Relaxed structures from a DFT study of Ta on Al's site at the antiphase boundary on (112) in NiAl (Pm-3m)

They can include metastable forms and reference structures, such as a clean host or a free molecule. Learned potentials proposed many of the starting structures, and made any amorphous part.

A guest at one site (Al83Ni84Ta), relaxed in r2SCAN:
168
Lattice="8.1003 0 0 0 9.9208 0 -2.0251 -2.4997 24.6949" pbc="T T T"
Al 2.024 0.832 0.505
Al 6.076 0.832 0.505
Ni 2.025 3.313 0.509
Ni 6.074 3.314 0.51
Al 2.024 5.792 0.506
Al 6.076 5.792 0.506
Ni 2.026 8.272 0.509
Ni 6.075 8.272 0.508
Ni 0 1.653 1.673
Ni 4.05 1.652 1.671
Al 0 4.135 1.674
Al 4.05 4.133 1.673
Ni 0 6.616 1.676
Ni 4.05 6.612 1.674
Al 0 9.095 1.672
Al 4.05 9.093 1.67
Ni 2.028 -0.003 2.839
Ni 6.072 -0.004 2.839
Al 2.024 2.477 2.838
Al 6.076 2.476 2.838
Ni 2.026 4.96 2.846
Ni 6.074 4.958 2.846
Al 2.025 7.436 2.839
Al 6.076 7.435 2.839
Al 0 0.819 4.003
Al 4.05 0.819 4.004
Ni 0 3.296 4.006
Ni 4.05 3.292 4.005
Al 0 5.777 4.012
Al 4.05 5.777 4.009
Ni 0 8.253 4
Ni 4.051 8.258 3.998
Ni 2.027 1.645 5.174
Ni 6.074 1.645 5.174
Al 2.025 4.123 5.175
Al 6.076 4.123 5.175
Ni 2.029 6.601 5.177
Ni 6.072 6.602 5.177
Al 2.024 9.084 5.166
Al 6.077 9.084 5.166
Ni 0 -0.01 6.325
Ni 4.051 -0.006 6.333
Al 0 2.467 6.347
Al 4.051 2.471 6.349
Ni 0 4.943 6.347
Ni 4.051 4.955 6.345
Al 0 7.424 6.346
Al 4.05 7.427 6.342
Al 2.025 0.821 7.503
Al 6.076 0.821 7.504
Ni 2.032 3.304 7.503
Ni 6.069 3.304 7.504
Al 2.025 5.777 7.509
Al 6.075 5.777 7.51
Ni 2.032 8.256 7.481
Ni 6.068 8.257 7.481
Al 4.05 -0.871 8.669
Ni 0 1.606 8.721
Ni 4.051 1.632 8.706
Al 0 4.086 8.693
Al 4.051 4.091 8.699
Ni 0 6.57 8.713
Ni 4.05 6.585 8.712
Al -0.001 9.04 8.663
Ni 2.013 0.005 9.788
Ni 6.085 0.006 9.791
Ni 2.025 4.984 9.799
Ni 6.074 4.988 9.8
Al 2.026 7.486 9.815
Al 6.074 7.487 9.816
Al 2.033 2.527 9.85
Al 6.069 2.529 9.852
Al 4.049 0.658 10.958
Al 0 5.627 10.982
Al 4.049 5.622 10.974
Ta 0.001 0.696 11.081
Ni 4.05 3.141 11.12
Ni 0.005 3.171 11.116
Ni 0.001 8.082 11.095
Ni 4.049 8.091 11.085
Ni 2.03 -0.644 12.275
Ni 6.069 -0.649 12.275
Ni 2.021 4.333 12.268
Ni 6.081 4.328 12.267
Al 2.091 1.857 12.426
Al 6.01 1.852 12.427
Al 2.031 6.789 12.387
Al 6.071 6.786 12.388
Al 0 4.905 13.542
Al 4.051 4.924 13.539
Ni 4.051 7.46 13.55
Al -0.001 -0.063 13.637
Al 4.05 -0.021 13.555
Ni 0 2.427 13.558
Ni 4.051 2.489 13.62
Ni 0 7.42 13.556
Ni 2.028 5.827 14.646
Ni 6.073 5.825 14.647
Ni 2.04 0.864 14.684
Ni 6.059 0.863 14.685
Al 2.021 3.359 14.693
Al 6.08 3.357 14.693
Al 2.029 8.306 14.694
Al 6.072 8.305 14.694
Ni 0 -0.837 15.904
Ni 4.05 -0.815 15.88
Al 0 1.656 15.874
Al 4.05 1.669 15.885
Ni 0 4.12 15.867
Ni 4.05 4.149 15.876
Al 0 6.613 15.856
Al 4.05 6.629 15.852
Al 2.026 0.009 17.036
Al 6.075 0.008 17.036
Ni 2.02 2.489 17.039
Ni 6.08 2.488 17.04
Al 2.023 4.975 17.018
Al 6.077 4.974 17.018
Ni 2.022 7.444 17.032
Ni 6.078 7.444 17.033
Al 0 -1.653 18.212
Al 4.05 -1.647 18.201
Ni 0 0.831 18.207
Ni 4.05 0.837 18.2
Al 0 3.312 18.203
Al 4.05 3.318 18.201
Ni 0 5.787 18.197
Ni 4.05 5.796 18.184
Ni 2.025 -0.817 19.38
Ni 6.074 -0.818 19.38
Al 2.025 1.661 19.369
Al 6.074 1.66 19.37
Ni 2.022 4.145 19.368
Ni 6.077 4.145 19.368
Al 2.026 6.62 19.364
Al 6.074 6.62 19.365
Al 0 0.002 20.538
Al 4.05 0.004 20.536
Ni 0 2.481 20.534
Ni 4.05 2.485 20.53
Al -0.001 4.963 20.534
Al 4.05 4.965 20.53
Ni 0 7.442 20.538
Ni 4.05 7.442 20.532
Al 2.026 -1.657 21.704
Al 6.073 -1.657 21.704
Ni 2.024 0.824 21.704
Ni 6.076 0.823 21.703
Al 2.025 3.305 21.7
Al 6.075 3.305 21.701
Ni 2.025 5.786 21.7
Ni 6.075 5.785 21.7
Ni 0 -0.836 22.864
Ni 4.05 -0.833 22.866
Al -0.001 1.646 22.87
Al 4.051 1.647 22.868
Ni 0 4.126 22.864
Ni 4.051 4.125 22.863
Al 0 6.605 22.87
Al 4.05 6.606 22.868
Al 2.025 -0.011 24.036
Al 6.075 -0.011 24.036
Ni 2.025 2.468 24.033
Ni 6.075 2.469 24.034
Al 2.025 4.948 24.034
Al 6.075 4.948 24.035
Ni 2.025 7.429 24.035
Ni 6.075 7.429 24.034

A guest at one site (Al83Ni84Ta), relaxed in r2SCAN:
168
Lattice="8.1003 0 0 0 9.9208 0 -2.0251 -2.4997 24.6949" pbc="T T T"
Al 2.025 0.836 0.504
Al 6.075 0.836 0.504
Ni 2.025 3.316 0.508
Ni 6.075 3.317 0.506
Al 2.026 5.797 0.505
Al 6.075 5.797 0.503
Ni 2.025 8.28 0.511
Ni 6.075 8.276 0.507
Ni -0.002 1.662 1.672
Ni 4.052 1.662 1.673
Al 0.001 4.142 1.671
Al 4.049 4.142 1.671
Ni -0.002 6.624 1.676
Ni 4.053 6.624 1.676
Al 0 9.103 1.671
Al 4.051 9.103 1.672
Ni 2.025 0.004 2.84
Ni 6.076 0.013 2.84
Al 2.025 2.486 2.838
Al 6.075 2.489 2.838
Ni 2.025 4.966 2.846
Ni 6.075 4.967 2.84
Al 2.026 7.445 2.839
Al 6.075 7.448 2.84
Al 0.001 0.832 4.006
Al 4.049 0.832 4.007
Ni 0 3.307 4.003
Ni 4.049 3.308 4.004
Al 0 5.791 4.007
Al 4.05 5.791 4.007
Ni -0.001 8.268 4.005
Ni 4.052 8.267 4.005
Ni 2.025 1.658 5.169
Ni 6.076 1.668 5.173
Al 2.025 4.139 5.18
Al 6.076 4.147 5.172
Ni 2.025 6.62 5.173
Ni 6.076 6.627 5.178
Al 2.026 9.101 5.174
Al 6.075 9.105 5.169
Ni -0.002 0.003 6.332
Ni 4.052 0.003 6.332
Ni -0.004 4.977 6.337
Ni 4.054 4.976 6.337
Al 0 7.447 6.35
Al 4.051 7.447 6.349
Al 0.007 2.487 6.353
Al 4.043 2.487 6.353
Al 2.025 0.845 7.507
Al 6.075 0.835 7.501
Ni 6.076 3.32 7.486
Al 2.025 5.814 7.496
Al 6.075 5.802 7.518
Ni 2.025 8.28 7.502
Ni 6.076 8.283 7.497
Ni 2.025 3.336 7.556
Al 0.002 -0.835 8.688
Al 4.048 -0.835 8.688
Ni -0.007 1.659 8.725
Ni 4.056 1.66 8.724
Al -0.026 4.143 8.682
Al 4.077 4.143 8.682
Ni 0.003 6.625 8.722
Ni 4.047 6.625 8.722
Ni 6.076 0.023 9.792
Ni 2.024 0.064 9.807
Al 6.075 2.543 9.822
Ni 6.075 5.009 9.821
Ni 2.025 5.073 9.784
Al 2.025 7.546 9.85
Al 6.076 7.511 9.826
Ta 2.025 2.574 9.962
Al -0.01 0.661 10.998
Al 4.06 0.66 10.996
Al -0.003 5.626 10.988
Al 4.053 5.625 10.987
Ni -0.017 8.088 11.112
Ni 4.069 8.086 11.11
Ni -0.079 3.15 11.16
Ni 4.131 3.149 11.159
Ni 2.026 4.249 12.24
Ni 2.026 -0.687 12.251
Ni 6.074 -0.624 12.256
Ni 6.075 4.347 12.307
Al 6.075 1.832 12.404
Al 2.026 6.754 12.385
Al 6.074 6.795 12.386
Al 2.026 1.742 12.498
Al -0.002 -0.084 13.547
Al 4.052 -0.081 13.548
Al 0.006 4.885 13.544
Al 4.044 4.888 13.544
Ni -0.002 2.443 13.586
Ni 4.052 2.446 13.588
Ni 0.005 7.388 13.562
Ni 4.044 7.392 13.563
Ni 2.025 5.782 14.643
Ni 2.025 0.809 14.693
Ni 6.075 0.836 14.655
Al 2.025 3.32 14.703
Al 6.076 3.335 14.689
Ni 6.075 5.806 14.654
Al 2.024 8.273 14.679
Al 6.075 8.291 14.675
Ni 0.006 -0.846 15.874
Ni 4.043 -0.846 15.873
Al -0.002 1.636 15.868
Al 4.052 1.637 15.868
Ni 0.003 4.119 15.877
Ni 4.046 4.12 15.877
Al 0.001 6.599 15.855
Al 4.049 6.6 15.854
Al 2.025 -0.015 17.035
Al 6.075 -0.009 17.019
Ni 2.025 2.463 17.04
Ni 6.075 2.467 17.023
Al 2.025 4.951 17.023
Al 6.075 4.955 17.018
Ni 2.025 7.42 17.025
Ni 6.075 7.429 17.013
Al -0.001 -1.665 18.197
Al 4.051 -1.665 18.196
Ni -0.002 0.816 18.202
Ni 4.052 0.816 18.201
Al -0.002 3.297 18.199
Al 4.052 3.297 18.199
Ni 0.002 5.777 18.19
Ni 4.047 5.777 18.189
Ni 2.025 -0.83 19.375
Ni 6.075 -0.828 19.367
Al 2.025 1.646 19.367
Al 6.075 1.649 19.362
Ni 2.025 4.129 19.368
Ni 6.075 4.134 19.365
Al 2.025 6.607 19.362
Al 6.075 6.61 19.356
Al -0.002 -0.007 20.534
Al 4.052 -0.007 20.534
Ni -0.001 2.472 20.529
Ni 4.051 2.473 20.531
Al 0 4.954 20.53
Al 4.05 4.955 20.529
Ni -0.001 7.434 20.529
Ni 4.051 7.434 20.528
Al 2.025 -1.664 21.701
Al 6.075 -1.661 21.698
Ni 2.025 0.818 21.699
Ni 6.075 0.821 21.699
Al 2.024 3.298 21.699
Al 6.076 3.3 21.698
Ni 2.025 5.778 21.696
Ni 6.075 5.781 21.696
Ni 0 -0.838 22.863
Ni 4.051 -0.838 22.864
Al 0 1.643 22.868
Al 4.05 1.643 22.867
Ni 0 4.122 22.862
Ni 4.051 4.121 22.859
Al 0 6.603 22.867
Al 4.05 6.602 22.866
Al 2.024 -0.01 24.033
Al 6.076 -0.009 24.033
Ni 2.026 2.469 24.032
Ni 6.075 2.471 24.032
Al 2.024 4.949 24.032
Al 6.076 4.95 24.032
Ni 2.027 7.429 24.034
Ni 6.074 7.43 24.032

A guest at one site (Al83Ni84Ta), relaxed in r2SCAN:
168
Lattice="8.1003 0 0 0 9.9208 0 -2.0251 -2.4997 24.6949" pbc="T T T"
Al 2.025 0.832 0.499
Al 6.076 0.831 0.499
Ni 2.026 3.314 0.509
Ni 6.073 3.313 0.508
Al 2.025 5.792 0.503
Al 6.075 5.791 0.502
Ni 2.027 8.273 0.505
Ni 6.073 8.272 0.505
Ni 0 1.655 1.671
Ni 4.05 1.652 1.67
Al 0 4.134 1.671
Al 4.05 4.135 1.671
Ni 0 6.612 1.669
Ni 4.051 6.62 1.668
Al 0 9.095 1.666
Al 4.05 9.097 1.666
Ni 2.028 -0.001 2.836
Ni 6.072 -0.001 2.836
Al 2.025 2.478 2.836
Al 6.075 2.478 2.836
Ni 2.027 4.955 2.84
Ni 6.073 4.956 2.841
Al 2.024 7.437 2.836
Al 6.077 7.436 2.836
Al 0 0.825 3.999
Al 4.05 0.829 4.008
Ni 0 3.294 4.002
Ni 4.051 3.304 4.002
Al 0 5.781 4.007
Al 4.05 5.785 4.001
Ni 0 8.26 3.988
Ni 4.05 8.264 3.992
Ni 2.027 1.66 5.171
Ni 6.074 1.66 5.172
Al 2.025 4.133 5.172
Al 6.075 4.133 5.172
Ni 2.032 6.604 5.17
Ni 6.068 6.605 5.17
Al 2.024 9.095 5.169
Al 6.076 9.095 5.169
Ni -0.001 0.003 6.342
Ni 4.05 0.003 6.335
Ni 0 4.952 6.347
Ni 4.05 4.968 6.34
Al 0 7.423 6.331
Al 4.049 7.435 6.337
Al 0 2.479 6.357
Al 4.05 2.48 6.358
Al 2.047 0.86 7.511
Al 6.053 0.859 7.512
Ni 2.028 3.338 7.503
Ni 6.071 3.337 7.503
Al 2.024 5.801 7.517
Al 6.076 5.799 7.517
Ni 2.041 8.28 7.498
Ni 6.058 8.278 7.499
Ta 0 -0.837 8.718
Al 4.051 -0.836 8.704
Ni 4.05 1.661 8.745
Al 0 4.119 8.699
Al 4.051 4.119 8.697
Ni 0 6.587 8.745
Ni 4.051 6.597 8.715
Ni 0.001 1.669 8.752
Ni 2.027 0.064 9.837
Ni 6.075 0.062 9.841
Al 2.029 2.565 9.846
Al 6.072 2.564 9.846
Ni 2.027 4.992 9.815
Ni 6.075 4.992 9.818
Al 2.068 7.492 9.857
Al 6.033 7.492 9.858
Al 4.05 0.684 11.011
Al 0.001 5.65 11.008
Al 4.05 5.642 10.989
Al 0.001 0.734 11.058
Ni 0 3.186 11.107
Ni 4.05 3.156 11.124
Ni 0.001 8.121 11.093
Ni 4.051 8.107 11.147
Ni 2.011 -0.634 12.276
Ni 6.09 -0.636 12.276
Ni 2.02 4.331 12.272
Ni 6.079 4.329 12.274
Al 2.054 1.841 12.404
Al 6.047 1.839 12.404
Al 2.036 6.789 12.412
Al 6.065 6.787 12.413
Al 4.05 -0.076 13.545
Ni 0 2.419 13.543
Al 0 4.885 13.546
Al 4.05 4.89 13.542
Al 0 -0.079 13.568
Ni 4.051 2.443 13.597
Ni 0 7.399 13.567
Ni 4.05 7.399 13.593
Ni 2.025 0.843 14.655
Ni 6.075 0.842 14.654
Al 2.02 3.334 14.682
Al 6.081 3.334 14.682
Ni 2.021 5.798 14.66
Ni 6.079 5.798 14.661
Al 2.024 8.293 14.688
Al 6.077 8.293 14.688
Ni 0 -0.839 15.886
Ni 4.05 -0.843 15.874
Al 0 1.645 15.854
Al 4.05 1.639 15.866
Ni 0 4.123 15.876
Ni 4.05 4.117 15.871
Al 0 6.604 15.86
Al 4.05 6.599 15.865
Al 2.026 -0.003 17.02
Al 6.074 -0.003 17.02
Ni 2.021 2.472 17.024
Ni 6.079 2.472 17.024
Al 2.025 4.956 17.021
Al 6.075 4.955 17.021
Ni 2.023 7.429 17.029
Ni 6.077 7.429 17.028
Al 0 -1.661 18.2
Al 4.05 -1.663 18.197
Ni 0 0.819 18.191
Ni 4.05 0.816 18.195
Al 0 3.3 18.197
Al 4.05 3.297 18.196
Ni 0 5.783 18.197
Ni 4.05 5.775 18.193
Ni 2.026 -0.829 19.366
Ni 6.074 -0.83 19.365
Al 2.025 1.648 19.36
Al 6.075 1.648 19.36
Ni 2.025 4.133 19.366
Ni 6.075 4.133 19.367
Al 2.026 6.608 19.362
Al 6.074 6.608 19.362
Al -0.001 -0.006 20.529
Al 4.05 -0.007 20.531
Ni 0 2.472 20.525
Ni 4.05 2.471 20.526
Al 0 4.953 20.531
Al 4.05 4.952 20.53
Ni 0 7.433 20.525
Ni 4.05 7.433 20.527
Al 2.025 -1.664 21.697
Al 6.075 -1.663 21.698
Ni 2.025 0.816 21.694
Ni 6.075 0.818 21.697
Al 2.025 3.295 21.697
Al 6.075 3.296 21.698
Ni 2.026 5.776 21.698
Ni 6.075 5.778 21.695
Ni 0.001 -0.84 22.859
Ni 4.05 -0.838 22.862
Al 0 1.64 22.864
Al 4.05 1.64 22.865
Ni 0.001 4.119 22.861
Ni 4.05 4.118 22.86
Al -0.001 6.601 22.864
Al 4.051 6.601 22.864
Al 2.024 -0.014 24.03
Al 6.076 -0.013 24.031
Ni 2.025 2.465 24.033
Ni 6.075 2.469 24.033
Al 2.025 4.946 24.029
Al 6.075 4.947 24.03
Ni 2.025 7.425 24.029
Ni 6.075 7.426 24.032

A guest at one site (Al83Ni84Ta), relaxed in r2SCAN:
168
Lattice="8.1003 0 0 0 9.9208 0 -2.0251 -2.4997 24.6949" pbc="T T T"
Ta 2.025 0.837 0.514
Al 6.075 0.837 0.509
Ni 2.025 3.336 0.518
Ni 6.075 3.333 0.526
Al 2.025 5.798 0.509
Al 6.075 5.798 0.509
Ni 2.024 8.261 0.513
Ni 6.075 8.264 0.501
Ni -0.014 1.673 1.7
Ni 4.066 1.675 1.699
Al 0 4.148 1.688
Al 4.05 4.149 1.688
Ni -0.002 6.614 1.685
Ni 4.054 6.614 1.684
Al -0.026 9.088 1.699
Al 4.076 9.088 1.698
Ni 2.026 0.011 2.881
Ni 6.076 0.027 2.875
Al 2.026 2.519 2.889
Al 6.076 2.509 2.876
Ni 2.025 4.996 2.86
Ni 6.076 4.982 2.863
Al 2.026 7.46 2.86
Al 6.075 7.461 2.855
Al 0.001 0.849 4.04
Al 4.05 0.849 4.04
Ni -0.008 3.335 4.037
Ni 4.059 3.335 4.037
Al -0.001 5.81 4.032
Al 4.051 5.811 4.032
Ni -0.003 8.279 4.038
Ni 4.054 8.279 4.038
Ni 2.026 1.68 5.219
Ni 6.076 1.68 5.214
Al 2.025 4.164 5.198
Al 6.076 4.164 5.203
Ni 2.026 6.646 5.201
Ni 6.075 6.64 5.201
Al 2.026 9.118 5.214
Al 6.075 9.119 5.198
Ni -0.003 0.034 6.378
Ni 4.054 0.034 6.379
Al 0.002 2.509 6.379
Al 4.048 2.509 6.379
Ni -0.002 4.997 6.371
Ni 4.053 4.996 6.37
Al 0 7.466 6.38
Al 4.051 7.466 6.38
Al 2.025 0.86 7.543
Al 6.076 0.86 7.541
Ni 2.026 3.346 7.523
Ni 6.075 3.339 7.523
Al 2.025 5.82 7.536
Al 6.075 5.821 7.535
Ni 2.026 8.301 7.524
Ni 6.076 8.308 7.522
Al 0.001 -0.832 8.716
Al 4.049 -0.832 8.716
Ni -0.002 1.661 8.742
Ni 4.053 1.661 8.742
Al 0 4.129 8.712
Al 4.05 4.129 8.711
Ni -0.001 6.619 8.739
Ni 4.051 6.62 8.739
Ni 2.026 0.061 9.823
Ni 6.075 0.062 9.823
Al 2.025 2.571 9.848
Ni 2.025 5.016 9.82
Ni 6.076 5.022 9.819
Al 2.025 7.531 9.85
Al 6.076 7.533 9.847
Al 6.076 2.573 9.851
Al 0 0.676 10.996
Al 4.05 0.676 10.997
Al 0.001 5.637 10.995
Al 4.05 5.636 10.995
Ni 0.001 3.145 11.113
Ni 4.051 3.146 11.113
Ni -0.001 8.102 11.113
Ni 4.053 8.101 11.113
Ni 2.026 -0.658 12.264
Ni 6.075 -0.655 12.265
Ni 2.025 4.302 12.266
Ni 6.075 4.304 12.266
Al 2.024 1.81 12.386
Al 6.076 1.811 12.387
Al 2.026 6.77 12.387
Al 6.075 6.772 12.385
Al 0 -0.087 13.533
Al 4.05 -0.089 13.533
Al 0 4.872 13.533
Al 4.05 4.871 13.533
Ni 0 2.425 13.56
Ni 4.05 2.422 13.557
Ni 0 7.385 13.557
Ni 4.05 7.383 13.56
Ni 2.026 0.825 14.638
Ni 6.075 0.826 14.639
Ni 2.026 5.784 14.64
Ni 6.075 5.784 14.639
Al 2.025 3.316 14.669
Al 6.075 3.316 14.669
Al 2.024 8.277 14.668
Al 6.076 8.278 14.668
Al 0 1.627 15.844
Al 4.05 1.625 15.843
Al 0 6.587 15.843
Al 4.05 6.585 15.842
Ni 0 -0.857 15.859
Ni 4.05 -0.859 15.859
Ni 0 4.107 15.861
Ni 4.05 4.101 15.861
Al 2.024 -0.02 17.001
Al 6.076 -0.02 17.001
Ni 2.027 2.455 17.011
Ni 6.073 2.454 17.01
Al 2.025 4.939 17.005
Al 6.075 4.939 17.004
Ni 2.027 7.414 17.007
Ni 6.073 7.414 17.007
Al 0 -1.678 18.175
Al 4.05 -1.678 18.178
Ni -0.001 0.804 18.174
Ni 4.05 0.798 18.175
Al 0 3.282 18.182
Al 4.05 3.282 18.183
Ni -0.001 5.76 18.174
Ni 4.05 5.767 18.174
Ni 2.028 -0.844 19.345
Ni 6.071 -0.844 19.345
Al 2.025 1.633 19.342
Al 6.075 1.634 19.342
Al 2.023 6.591 19.342
Al 6.077 6.591 19.342
Ni 2.027 4.113 19.353
Ni 6.073 4.114 19.353
Al 0 -0.016 20.502
Al 4.05 -0.016 20.516
Ni -0.001 2.456 20.515
Ni 4.05 2.461 20.516
Al 0 4.939 20.515
Al 4.049 4.939 20.51
Ni 0 7.421 20.498
Ni 4.05 7.422 20.504
Al 2.024 -1.674 21.678
Al 6.076 -1.675 21.678
Ni 2.028 0.813 21.675
Ni 6.071 0.813 21.675
Al 2.025 3.285 21.686
Al 6.074 3.284 21.686
Ni 2.033 5.757 21.676
Ni 6.066 5.757 21.676
Ni 4.05 -0.854 22.84
Ni -0.001 -0.843 22.838
Al -0.001 6.575 22.829
Al 4.049 6.585 22.841
Al 0 1.632 22.857
Al 4.05 1.632 22.862
Ni 0 4.097 22.854
Ni 4.05 4.112 22.851
Al 2.05 0.006 24.017
Al 6.049 0.006 24.017
Ni 2.028 2.479 24.03
Ni 6.072 2.479 24.031
Al 2.024 4.946 24.027
Al 6.076 4.945 24.027
Ni 2.037 7.421 24.017
Ni 6.061 7.419 24.018

A guest at one site (Al83Ni84Ta), relaxed in r2SCAN:
168
Lattice="8.1003 0 0 0 9.9208 0 -2.0251 -2.4997 24.6949" pbc="T T T"
Al 1.999 0.821 0.528
Al 6.102 0.822 0.528
Ni 2.013 3.328 0.534
Ni 6.089 3.33 0.533
Al 2.026 5.802 0.518
Al 6.075 5.803 0.518
Ni 2.022 8.27 0.519
Ni 6.079 8.27 0.518
Ni 0 1.678 1.704
Ni 4.051 1.665 1.707
Al 0.001 4.162 1.706
Al 4.051 4.172 1.719
Ni 0 6.634 1.691
Ni 4.05 6.648 1.688
Al 0 9.115 1.685
Al 4.051 9.113 1.69
Ni 2.022 0.015 2.874
Ni 6.079 0.015 2.874
Al 2.026 2.5 2.869
Al 6.075 2.501 2.868
Ni 2.017 4.991 2.873
Ni 6.084 4.991 2.872
Al 2.025 7.462 2.861
Al 6.076 7.463 2.86
Al 0 0.843 4.033
Al 4.051 0.843 4.048
Ni 0 3.321 4.038
Ni 4.051 3.322 4.043
Al 0.001 5.809 4.038
Al 4.05 5.81 4.033
Ni 0 8.282 4.025
Ni 4.051 8.288 4.025
Ni 2.022 1.681 5.208
Ni 6.079 1.681 5.208
Al 2.028 4.163 5.2
Al 6.074 4.163 5.199
Ni 2.023 6.645 5.2
Ni 6.078 6.644 5.199
Al 2.025 9.121 5.2
Al 6.076 9.121 5.2
Ni 0 0.033 6.372
Ni 4.051 0.027 6.374
Al 0 2.502 6.38
Al 4.05 2.502 6.381
Ni 0 4.985 6.373
Ni 4.051 4.992 6.373
Al 0 7.464 6.373
Al 4.051 7.464 6.373
Al 2.026 0.855 7.538
Al 6.075 0.856 7.539
Ni 2.023 3.339 7.52
Ni 6.078 3.34 7.52
Al 2.025 5.817 7.534
Al 6.076 5.818 7.534
Ni 2.024 8.297 7.517
Ni 6.077 8.298 7.517
Al 0 -0.834 8.711
Al 4.05 -0.836 8.711
Ni 0 1.659 8.741
Ni 4.051 1.658 8.739
Al 0 4.127 8.712
Al 4.051 4.125 8.71
Ni 0 6.62 8.737
Ni 4.05 6.615 8.737
Ni 2.024 0.056 9.821
Ni 6.076 0.056 9.822
Al 2.026 2.568 9.847
Al 6.074 2.57 9.847
Ni 2.024 5.018 9.818
Ni 6.077 5.02 9.82
Al 2.025 7.529 9.846
Al 6.076 7.53 9.846
Al 0.001 0.674 10.993
Al 4.05 0.673 10.991
Al 0.001 5.636 10.993
Al 4.049 5.633 10.992
Ni 0.001 3.142 11.109
Ni 4.049 3.14 11.113
Ni 0.001 8.104 11.113
Ni 4.051 8.101 11.111
Ni 2.026 -0.659 12.264
Ni 6.074 -0.661 12.267
Ni 2.025 4.301 12.266
Ni 6.074 4.298 12.264
Al 2.025 1.809 12.385
Al 6.075 1.807 12.384
Al 2.026 6.769 12.385
Al 6.074 6.766 12.383
Al 0.001 -0.089 13.53
Al 4.049 -0.087 13.53
Al -0.001 4.872 13.531
Al 4.05 4.873 13.531
Ni -0.001 2.425 13.555
Ni 4.051 2.426 13.556
Ni -0.001 7.382 13.557
Ni 4.051 7.384 13.558
Ni 2.025 0.824 14.637
Ni 6.075 0.822 14.636
Ni 2.025 5.787 14.64
Ni 6.075 5.782 14.64
Al 2.025 3.317 14.666
Al 6.075 3.315 14.666
Al 2.025 8.277 14.666
Al 6.075 8.275 14.665
Al 0 1.625 15.838
Al 4.049 1.626 15.838
Al -0.001 6.584 15.843
Al 4.05 6.585 15.843
Ni -0.002 -0.859 15.857
Ni 4.052 -0.858 15.857
Ni -0.002 4.104 15.86
Ni 4.051 4.105 15.86
Al 2.025 -0.021 16.996
Al 6.075 -0.021 16.997
Ni 6.075 2.448 17.005
Ni 2.024 2.454 17.003
Al 2.025 4.938 17.004
Al 6.075 4.938 17.004
Ni 2.024 7.41 17.003
Ni 6.075 7.417 17.004
Al 0.002 -1.682 18.177
Al 4.048 -1.682 18.177
Ni -0.004 0.8 18.169
Ni 4.053 0.8 18.169
Al 0 3.281 18.177
Al 4.05 3.281 18.177
Ni -0.003 5.758 18.178
Ni 4.052 5.757 18.177
Ni 2.025 -0.841 19.334
Ni 6.075 -0.84 19.339
Al 2.025 1.638 19.329
Al 6.075 1.638 19.344
Al 2.025 6.592 19.344
Al 6.075 6.593 19.339
Ni 2.024 4.114 19.351
Ni 6.075 4.12 19.352
Al 0 -0.019 20.509
Al 4.049 -0.019 20.508
Ni -0.004 2.467 20.503
Ni 4.053 2.467 20.503
Al -0.001 4.939 20.517
Al 4.05 4.94 20.516
Ni -0.009 7.411 20.505
Ni 4.058 7.411 20.504
Al 2.025 -1.691 21.658
Al 6.074 -1.681 21.67
Ni 2.024 0.816 21.67
Ni 6.075 0.803 21.673
Al 2.025 3.289 21.686
Al 6.075 3.287 21.692
Ni 2.025 5.754 21.689
Ni 6.075 5.768 21.686
Ni -0.013 -0.849 22.844
Ni 4.062 -0.847 22.843
Al -0.026 1.66 22.849
Al 4.076 1.66 22.849
Ni -0.003 4.132 22.859
Ni 4.053 4.132 22.858
Al 0.001 6.599 22.859
Al 4.049 6.6 22.859
Ta 2.025 -0.009 24.036
Al 6.075 -0.009 24.036
Ni 2.025 2.489 24.037
Ni 6.075 2.485 24.049
Al 2.025 4.951 24.036
Al 6.075 4.951 24.036
Ni 2.025 7.414 24.035
Ni 6.076 7.417 24.023
